Relaxed structures: Im-3m Na(110) on P-31m Ta2N(11-2-1)

4 cells of Na(110) on 1 of Ta2N(11-2-1), with [1-11] along [2-1-13]; the film is strained by +4.2% and −1.0% in the plane and −1.8% along its normal. The learned potential PET-MAD placed the film on the substrate, for up to three pairs of terminations. DFT then relaxed up to 6 Å on each side of the interface, with the rest of the substrate held and the rest of the film rigid, and the same atoms of each slab alone.

The interface (15 N, 16 Na and 30 Ta atoms), relaxed in r2SCAN+rVV10:
61
Lattice="7.2185 0 0 -1.4273 7.076 0 0 0 35.84" pbc="T T F"
N -0.886 6.639 7.047
N 4.2 0.532 7.838
N 6.107 2.861 7.838
Ta 6.345 0.719 7.859
Ta 0.98 3.062 7.983
Ta 2.986 5.516 7.988
Ta 2.053 0.318 8.135
Ta 5.898 5.008 8.133
Ta 4.012 2.632 8.28
N 2.489 3.873 9.185
Ta 4.31 0.427 10.15
Ta 6.229 2.77 10.147
Ta 0.961 5.123 10.083
N 2.176 0.179 10.299
N 6.049 4.912 10.298
Ta 1.995 2.3 10.502
Ta 3.935 4.662 10.501
Ta -1.396 7.052 10.492
N 5.793 1.172 11.494
Ta 2.39 0.013 12.464
Ta 4.321 2.372 12.464
Ta 6.251 4.73 12.464
N 2.179 2.139 12.656
N 4.126 4.519 12.657
Ta 0.038 1.925 12.836
Ta 1.995 4.276 12.839
Ta 3.909 6.659 12.837
N 0.515 5.487 13.797
Ta 2.378 1.984 14.792
Ta 4.315 4.354 14.792
Ta -0.967 6.699 14.759
N 0.233 1.741 14.992
N 4.132 6.502 14.998
Ta 0.057 3.892 15.131
Ta 1.986 6.248 15.142
Ta 5.311 1.558 15.175
N 3.808 2.79 16.197
Ta 2.282 4.026 17.034
Ta 0.435 1.649 17.077
Ta 4.269 6.316 17.088
Ta 3.282 1.114 17.345
Ta 5.346 3.655 17.338
Ta -0.025 5.94 17.318
N 0.206 3.772 17.44
N 2.141 6.116 17.452
Na 2.35 5.719 19.944
Na 5.344 1.8 20.061
Na 1.764 2.128 20.105
Na 5.849 5.757 20.209
Na 3.801 3.805 22.837
Na 2.672 0.239 22.921
Na 0.173 3.776 22.875
Na 6.261 0.292 23.071
Na 1.409 2.019 25.769
Na 5.019 2.019 25.769
Na -1.109 5.557 25.769
Na 2.5 5.557 25.769
Na 2.669 0.254 28.671
Na 6.278 0.254 28.671
Na 0.15 3.792 28.671
Na 3.76 3.792 28.671

The slab of P-31m Ta2N(11-2-1) alone (15 N and 30 Ta atoms), relaxed in r2SCAN+rVV10:
45
Lattice="7.2185 0 0 -1.4273 7.076 0 0 0 24" pbc="T T F"
N -0.886 6.639 6.793
N 4.2 0.532 7.584
Ta 6.345 0.719 7.605
N 6.107 2.861 7.584
Ta 0.98 3.062 7.729
Ta 2.986 5.516 7.734
Ta 2.053 0.318 7.881
Ta 5.898 5.008 7.879
Ta 4.012 2.632 8.025
N 2.489 3.873 8.931
Ta 0.961 5.123 9.829
Ta 4.31 0.427 9.896
Ta 6.229 2.77 9.893
N 2.176 0.179 10.044
N 6.049 4.912 10.044
Ta 1.995 2.3 10.247
Ta 3.935 4.662 10.247
Ta -1.396 7.052 10.238
N 5.793 1.172 11.24
Ta 2.39 0.013 12.21
Ta 4.321 2.372 12.21
Ta 6.251 4.73 12.21
N 2.175 2.14 12.401
N 4.125 4.522 12.401
Ta 0.033 1.939 12.591
Ta 1.991 4.28 12.585
Ta 3.897 6.661 12.589
N 0.518 5.485 13.543
Ta 2.384 1.98 14.53
Ta 4.323 4.349 14.53
Ta -0.96 6.695 14.5
N 0.246 1.734 14.746
N 4.141 6.493 14.745
Ta 5.318 1.556 14.935
Ta 0.073 3.892 14.897
Ta 1.992 6.237 14.897
N 3.811 2.79 15.919
Ta 0.463 1.632 16.837
Ta 2.298 4.029 16.78
Ta 4.284 6.302 16.837
Ta -0.025 5.931 17.042
Ta 3.315 1.118 17.079
Ta 5.353 3.608 17.078
N 0.215 3.76 17.221
N 2.15 6.124 17.221

The strained slab of Im-3m Na(110) alone (16 Na atoms), relaxed in r2SCAN+rVV10:
16
Lattice="7.2185 0 0 -1.4273 7.076 0 0 0 22.4" pbc="T T F"
Na 1.397 1.978 6.967
Na 5.007 1.978 6.962
Na 2.485 5.516 6.958
Na 6.095 5.515 6.958
Na 2.674 0.214 9.712
Na 6.283 0.215 9.711
Na 0.139 3.757 9.712
Na 3.748 3.754 9.709
Na 1.409 1.987 12.624
Na 5.018 1.987 12.624
Na -1.109 5.525 12.624
Na 2.5 5.525 12.624
Na 2.668 0.222 15.527
Na 6.278 0.222 15.527
Na 0.15 3.76 15.527
Na 3.76 3.76 15.527

The interface (15 N, 16 Na and 30 Ta atoms), relaxed in r2SCAN+rVV10:
61
Lattice="7.2185 0 0 -1.4273 7.076 0 0 0 34.56" pbc="T T F"
N 4.205 0.494 6.821
N 6.146 2.866 6.816
Ta 1.016 3.058 6.864
Ta 2.999 5.482 6.867
Ta 6.331 0.732 6.964
Ta 2.052 0.359 7.163
Ta 4.027 2.621 7.239
Ta 5.851 5.004 7.162
N 2.494 3.872 8.126
Ta 4.319 0.408 9.115
Ta 6.248 2.764 9.109
Ta 0.988 5.1 9.077
N 2.18 0.165 9.249
N 6.062 4.912 9.248
Ta 2.003 2.311 9.472
Ta 3.925 4.654 9.473
Ta -1.385 7.043 9.478
N 5.793 1.171 10.457
Ta 2.39 0.013 11.426
Ta 4.321 2.372 11.426
Ta 6.251 4.73 11.426
N 2.182 2.153 11.611
N 4.112 4.511 11.611
Ta 0.043 1.934 11.797
Ta 1.974 4.293 11.797
Ta 3.904 6.651 11.797
N 0.508 5.493 12.767
Ta 2.369 2 13.749
Ta 4.296 4.358 13.744
Ta -0.959 6.694 13.777
N 0.24 1.738 13.974
N 4.136 6.499 13.971
Ta 5.323 1.554 14.123
Ta 0.092 3.891 14.104
Ta 1.996 6.224 14.096
N 3.802 2.796 15.115
Ta 2.296 4.03 16.003
Ta 0.435 1.629 16.12
Ta 4.29 6.311 16.108
Ta 3.312 1.104 16.247
Ta 5.364 3.63 16.233
N 0.231 3.779 16.408
Ta -0.023 5.945 16.381
N 2.155 6.11 16.381
N 7.191 0.031 17.29
Na 5.528 0.932 18.867
Na 0.126 3.907 19.027
Na 3.653 3.982 19.052
Na 1.652 0.601 19.155
Na 1.99 5.894 21.758
Na 5.569 5.856 21.798
Na 4.484 2.295 21.928
Na 0.868 2.357 22.007
Na 2.126 0.563 24.721
Na 5.736 0.563 24.721
Na -0.392 4.101 24.721
Na 3.217 4.101 24.721
Na 0.867 2.336 27.623
Na 4.477 2.336 27.623
Na 1.958 5.874 27.623
Na 5.568 5.874 27.623

The slab of P-31m Ta2N(11-2-1) alone (15 N and 30 Ta atoms), relaxed in r2SCAN+rVV10:
45
Lattice="7.2185 0 0 -1.4273 7.076 0 0 0 24" pbc="T T F"
N 4.205 0.494 6.801
N 6.146 2.866 6.796
Ta 1.016 3.058 6.844
Ta 2.999 5.482 6.847
Ta 6.331 0.732 6.944
Ta 2.052 0.359 7.143
Ta 5.851 5.004 7.142
Ta 4.027 2.621 7.219
N 2.494 3.872 8.106
Ta 4.319 0.408 9.095
Ta 6.248 2.764 9.089
Ta 0.988 5.1 9.057
N 2.18 0.165 9.229
N 6.062 4.912 9.228
Ta 2.003 2.311 9.452
Ta 3.925 4.654 9.453
Ta -1.385 7.043 9.458
N 5.793 1.171 10.437
Ta 2.39 0.013 11.406
Ta 4.321 2.372 11.406
Ta 6.251 4.73 11.406
N 2.182 2.153 11.591
N 4.112 4.511 11.591
Ta 0.043 1.934 11.777
Ta 1.974 4.293 11.777
Ta 3.904 6.651 11.777
N 0.517 5.486 12.748
Ta 2.374 1.995 13.722
Ta 4.304 4.355 13.722
Ta -0.947 6.683 13.754
N 0.256 1.724 13.955
N 4.152 6.485 13.955
Ta 5.335 1.543 14.116
Ta 0.105 3.88 14.087
Ta 2.009 6.207 14.087
N 3.811 2.79 15.067
Ta 2.315 4.014 15.984
Ta 0.451 1.61 16.109
Ta 4.303 6.315 16.109
Ta 3.316 1.107 16.207
Ta 5.363 3.609 16.207
N 0.236 3.752 16.406
Ta -0.014 5.92 16.358
N 2.161 6.104 16.406
N -1.424 7.075 17.213
